Relaxed crystal structures

NiIn3O6 (P-31m), relaxed in r2SCAN+U:
{"group": "P-31m", "cell": {"a": 5.369, "c": 5.259}, "sites": [["Ni", "1a", 0, 0, 0], ["In", "1b", 0, 0, 0.5], ["In", "2c", "1/3", "2/3", 0], ["O", "6k", 0.3002, 0, 0.2124]]}

NiIn3O6 (Ibca), relaxed in r2SCAN+U:
{"group": "Ibca", "cell": {"a": 9.747, "b": 10.003, "c": 10.009}, "sites": [["Ni", "8b", 0.25, 0.25, 0.25], ["In", "8c", 0.0335, 0, 0.25], ["In", "8d", 0.25, 0.0327, 0], ["In", "8e", 0, 0.25, 0.4592], ["O", "16f", 0.1046, 0.1472, 0.111], ["O", "16f", 0.1266, 0.1218, 0.8311], ["O", "16f", 0.1685, 0.1257, 0.3767]]}

NiIn3O6 (P21/c), relaxed in r2SCAN+U:
{"group": "P2_1/n", "cell": {"a": 5.193, "b": 5.369, "c": 8.213, "beta": 93.63}, "sites": [["Ni", "2b", 0.5, 0, 0], ["In", "2c", 0, 0.5, 0], ["In", "4e", 0.9698, 0.0597, 0.2581], ["O", "4e", 0.1463, 0.4258, 0.2493], ["O", "4e", 0.6816, 0.2831, 0.0759], ["O", "4e", 0.2225, 0.1943, 0.9135]]}

NiIn3O6 (R3), relaxed in r2SCAN+U:
{"group": "R3", "cell": {"a": 5.372, "c": 14.189}, "sites": [["Ni", "3a", 0, 0, 0.35], ["In", "3a", 0, 0, 0.1402], ["In", "3a", 0, 0, 0.6475], ["In", "3a", 0, 0, 0.8615], ["O", "9b", 0.2888, 0.0084, 0.259], ["O", "9b", 0.7073, 0.032, 0.7539]]}

NiIn3O6 (P-3), relaxed in r2SCAN+U:
{"group": "P-3", "cell": {"a": 5.584, "c": 26.492}, "sites": [["O", "1a", 0, 0, 0], ["O", "3e", 0.5, 0, 0], ["Ni", "6g", 0.8334, 0.6585, 0.0444], ["O", "2d", "2/3", "1/3", 0.0826], ["O", "6g", 0.1429, 0.3042, 0.0857], ["In", "2c", 0, 0, 0.1489], ["In", "2d", "1/3", "2/3", 0.1275], ["O", "6g", 0.0362, 0.6697, 0.1844], ["In", "2d", "1/3", "2/3", 0.2435], ["In", "2d", "2/3", "1/3", 0.2154], ["O", "6g", 0.9627, 0.3337, 0.2744], ["In", "2c", 0, 0, 0.3057], ["In", "2d", "2/3", "1/3", 0.3329], ["O", "6g", 0.7035, -0.0003, 0.3645], ["In", "2c", 0, 0, 0.4231], ["In", "2d", "1/3", "2/3", 0.3963], ["O", "6g", 0.6298, 0.6667, 0.4548], ["In", "2d", "1/3", "2/3", 0.5134]]}

NiIn3O6 (R-3), relaxed in r2SCAN+U:
{"group": "R-3", "cell": {"a": 5.527, "c": 107.934}, "sites": [["O", "3a", 0, 0, 0], ["O", "9e", 0.5, 0, 0], ["Ni", "18f", 0.162, 0.3409, 0.011], ["O", "6c", 0, 0, 0.3536], ["O", "18f", 0.8622, 0.6857, 0.0208], ["In", "6c", 0, 0, 0.0363], ["Ni", "6c", 0, 0, 0.6973], ["O", "18f", 0.9609, 0.3389, 0.0434], ["In", "6c", 0, 0, 0.7245], ["In", "6c", 0, 0, 0.3846], ["O", "18f", 0.0375, 0.6687, 0.0658], ["In", "6c", 0, 0, 0.0739], ["In", "6c", 0, 0, 0.4135], ["O", "18f", 0.2968, -0.0003, 0.0883], ["In", "6c", 0, 0, 0.1027], ["In", "6c", 0, 0, 0.7629], ["O", "18f", 0.3701, 0.3332, 0.1107], ["In", "6c", 0, 0, 0.7918], ["In", "6c", 0, 0, 0.452], ["O", "18f", 0.6299, 0.6667, 0.1331], ["In", "6c", 0, 0, 0.141], ["In", "6c", 0, 0, 0.4808], ["O", "18f", 0.7035, 0, 0.1555], ["In", "6c", 0, 0, 0.1699]]}

NiIn3O6 (P-1), relaxed in r2SCAN+U:
{"group": "P-1", "cell": {"a": 5.538, "b": 5.534, "c": 36.095, "alpha": 87.8, "beta": 89.87, "gamma": 120.14}, "sites": [["Ni", "2i", 0.9105, 0.3285, 0.0336], ["Ni", "2i", 0.414, 0.8105, 0.0339], ["Ni", "2i", 0.9202, 0.8288, 0.0337], ["Ni", "2i", 0.4111, 0.311, 0.0934], ["In", "2i", 0.7423, 0.97, 0.11], ["In", "2i", 0.3948, 0.2783, 0.1746], ["In", "2i", 0.0652, 0.6187, 0.1548], ["In", "2i", 0.7188, 0.9283, 0.2225], ["In", "2i", 0.0488, 0.5889, 0.2414], ["In", "2i", 0.7024, 0.8989, 0.3087], ["In", "2i", 0.3731, 0.2387, 0.2894], ["In", "2i", 0.3567, 0.2095, 0.3757], ["In", "2i", 0.0269, 0.5489, 0.3563], ["In", "2i", 0.6812, 0.8595, 0.4233], ["In", "2i", 0.0106, 0.5197, 0.4427], ["In", "2i", 0.6649, 0.8303, 0.5097], ["O", "2i", 0.7686, 0.0206, 0.0035], ["O", "2i", 0.7757, 0.4969, -0.0012], ["O", "2i", 0.0662, 0.6408, 0.0602], ["O", "2i", 0.6086, 0.6655, 0.0643], ["O", "2i", 0.0617, 0.1671, 0.0635], ["O", "2i", 0.5771, 0.1297, 0.0621], ["O", "2i", 0.6974, 0.2976, 0.1315], ["O", "2i", 0.3988, 0.5847, 0.1316], ["O", "2i", 0.116, 0.999, 0.1309], ["O", "2i", 0.7615, 0.6058, 0.1982], ["O", "2i", 0.0553, 0.3055, 0.1983], ["O", "2i", 0.3544, 0.8996, 0.1984], ["O", "2i", 0.0073, 0.9133, 0.2655], ["O", "2i", 0.711, 0.2108, 0.2655], ["O", "2i", 0.4136, 0.6167, 0.2655], ["O", "2i", 0.0683, 0.2239, 0.3325], ["O", "2i", 0.365, 0.9276, 0.3325], ["O", "2i", 0.6613, 0.5207, 0.3325], ["O", "2i", 0.3152, 0.5343, 0.3995], ["O", "2i", 0.0187, 0.8308, 0.3995], ["O", "2i", 0.7222, 0.2377, 0.3995], ["O", "2i", 0.3766, 0.8448, 0.4665], ["O", "2i", 0.673, 0.5483, 0.4665], ["O", "2i", 0.9696, 0.1414, 0.4665]]}

NiIn3O6 (P-1), relaxed in r2SCAN+U:
{"group": "P-1", "cell": {"a": 5.584, "b": 5.605, "c": 26.705, "alpha": 87.31, "beta": 96.31, "gamma": 119.9}, "sites": [["Ni", "2i", 0.5973, 0.6513, 0.0455], ["Ni", "2i", 0.0995, 0.1686, 0.046], ["Ni", "2i", 0.593, 0.1564, 0.0458], ["In", "2i", 0.8049, -0.021, 0.15], ["In", "2i", 0.1251, 0.6458, 0.1295], ["In", "2i", 0.1917, 0.6535, 0.2447], ["In", "2i", 0.5096, 0.3184, 0.2164], ["In", "2i", 0.8929, -0.0105, 0.3064], ["In", "2i", 0.5752, 0.3248, 0.3337], ["In", "2i", 0.9578, -0.0036, 0.4235], ["In", "2i", 0.2763, 0.6609, 0.3966], ["In", "2i", 0.3411, 0.6677, 0.5135], ["O", "2i", 0.7184, 0.9678, 0.0051], ["O", "2i", 0.7226, 0.5063, -0.0002], ["O", "2i", 0.4687, 0.3375, 0.0823], ["O", "2i", 0.9089, 0.2833, 0.0891], ["O", "2i", 0.4661, 0.8039, 0.0872], ["O", "2i", 0.9332, 0.8328, 0.0861], ["O", "2i", 0.8635, 0.6556, 0.1864], ["O", "2i", 0.1557, 0.3483, 0.1858], ["O", "2i", 0.4572, 0.9481, 0.1848], ["O", "2i", 0.8379, 0.321, 0.2752], ["O", "2i", 0.5419, 0.6177, 0.2753], ["O", "2i", 0.2479, 0.0257, 0.2754], ["O", "2i", 0.6291, -0.0074, 0.3651], ["O", "2i", 0.9258, 0.6967, 0.365], ["O", "2i", 0.2216, 0.2894, 0.3651], ["O", "2i", 0.6052, 0.6643, 0.455], ["O", "2i", 0.3086, 0.9607, 0.455], ["O", "2i", 0.0122, 0.368, 0.455]]}

NiIn3O6 (Pa-3), relaxed in r2SCAN+U:
{"group": "Pa-3", "cell": {"a": 9.922}, "sites": [["Ni", "4a", 0, 0, 0], ["Ni", "4b", 0.5, 0.5, 0.5], ["In", "24d", 0.7514, 0.2132, -0.0048], ["O", "24d", 0.9222, 0.1297, 0.1217], ["O", "24d", 0.4031, 0.6345, 0.6363]]}

NiIn3O6 (Pcca), relaxed in r2SCAN+U:
{"group": "Pcca", "cell": {"a": 9.923, "b": 9.895, "c": 9.922}, "sites": [["Ni", "4a", 0, 0, 0], ["Ni", "4d", 0.75, 0, 0.2093], ["In", "8f", 0.2159, 0.7644, 0.0075], ["In", "4c", 0, 0.1992, 0.75], ["In", "4c", 0.5, 0.7263, 0.25], ["In", "4b", 0, 0.5, 0], ["In", "4e", 0.25, 0.5, 0.7178], ["O", "8f", 0.1312, 0.9283, 0.1327], ["O", "8f", 0.1288, 0.1195, 0.9143], ["O", "8f", 0.917, 0.1225, 0.1243], ["O", "8f", 0.6437, 0.3952, 0.6304], ["O", "8f", 0.6319, 0.6432, 0.4058], ["O", "8f", 0.4053, 0.6391, 0.6443]]}

In3AlO6 (Ia-3), no spin, relaxed in r2SCAN+U:
{"group": "Ia-3", "cell": {"a": 9.844}, "sites": [["In", "24d", 0.2867, 0, 0.25], ["Al", "8a", 0, 0, 0], ["O", "48e", 0.0828, 0.1299, 0.6277]]}

In3AlO6 (P-1), no spin, relaxed in r2SCAN+U:
{"group": "P-1", "cell": {"a": 5.524, "b": 5.497, "c": 35.934, "alpha": 88.03, "beta": 89.86, "gamma": 120.26}, "sites": [["Al", "2i", 0.9079, 0.3241, 0.0348], ["Al", "2i", 0.4107, 0.7903, 0.0333], ["Al", "2i", 0.9139, 0.8118, 0.0329], ["Al", "2i", 0.399, 0.2863, 0.0884], ["In", "2i", 0.7331, 0.9527, 0.1072], ["In", "2i", 0.3892, 0.2673, 0.1724], ["In", "2i", 0.0597, 0.6061, 0.1504], ["In", "2i", 0.7141, 0.9183, 0.2201], ["In", "2i", 0.0453, 0.5808, 0.2382], ["In", "2i", 0.6996, 0.893, 0.3066], ["In", "2i", 0.3699, 0.2311, 0.2875], ["In", "2i", 0.3554, 0.2058, 0.3743], ["In", "2i", 0.0243, 0.5436, 0.355], ["In", "2i", 0.6801, 0.8564, 0.4227], ["In", "2i", 0.0098, 0.5183, 0.4419], ["In", "2i", 0.6656, 0.8311, 0.5096], ["O", "2i", 0.7584, 0.0065, 0.004], ["O", "2i", 0.7744, 0.4994, 0.0002], ["O", "2i", 0.0807, 0.6509, 0.0579], ["O", "2i", 0.5874, 0.6393, 0.0615], ["O", "2i", 0.0648, 0.1437, 0.0618], ["O", "2i", 0.5642, 0.1176, 0.0614], ["O", "2i", 0.6813, 0.2884, 0.1274], ["O", "2i", 0.388, 0.5566, 0.1275], ["O", "2i", 0.1202, 0.9955, 0.1275], ["O", "2i", 0.7596, 0.5987, 0.195], ["O", "2i", 0.0471, 0.2949, 0.195], ["O", "2i", 0.351, 0.8866, 0.1951], ["O", "2i", 0.0042, 0.9056, 0.2631], ["O", "2i", 0.7072, 0.2035, 0.2632], ["O", "2i", 0.4092, 0.608, 0.2631], ["O", "2i", 0.066, 0.2181, 0.3309], ["O", "2i", 0.3629, 0.9219, 0.3309], ["O", "2i", 0.6592, 0.5155, 0.3309], ["O", "2i", 0.3135, 0.531, 0.3985], ["O", "2i", 0.0171, 0.8276, 0.3985], ["O", "2i", 0.7204, 0.2342, 0.3985], ["O", "2i", 0.3764, 0.8438, 0.4662], ["O", "2i", 0.6726, 0.547, 0.4661], ["O", "2i", 0.9695, 0.1406, 0.4662]]}

NiIn3O6 (R-3), relaxed in r2SCAN+U:
{"group": "R-3", "cell": {"a": 8.976, "c": 10.404}, "sites": [["Ni", "3a", 0, 0, 0], ["Ni", "3b", 0, 0, 0.5], ["In", "18f", 0.0446, 0.2683, 0.2056], ["O", "18f", 0.0224, 0.2145, 0.4032], ["O", "18f", 0.0319, 0.1796, 0.888]]}

In3AlO6 (R-3), no spin, relaxed in r2SCAN+U:
{"group": "R-3", "cell": {"a": 8.85, "c": 10.46}, "sites": [["Al", "3a", 0, 0, 0], ["Al", "3b", 0, 0, 0.5], ["In", "18f", 0.0422, 0.267, 0.2066], ["O", "18f", 0.0246, 0.1978, 0.4031], ["O", "18f", 0.0265, 0.1829, 0.8877]]}

In2O3 (R-3), no spin, relaxed in r2SCAN+U:
{"group": "R-3", "cell": {"a": 9.15, "c": 10.882}, "sites": [["In", "3a", 0, 0, 0], ["In", "3b", 0, 0, 0.5], ["In", "18f", 0.0412, 0.2663, 0.2088], ["O", "18f", 0.0228, 0.2157, 0.4011], ["O", "18f", 0.0256, 0.1886, 0.8715]]}
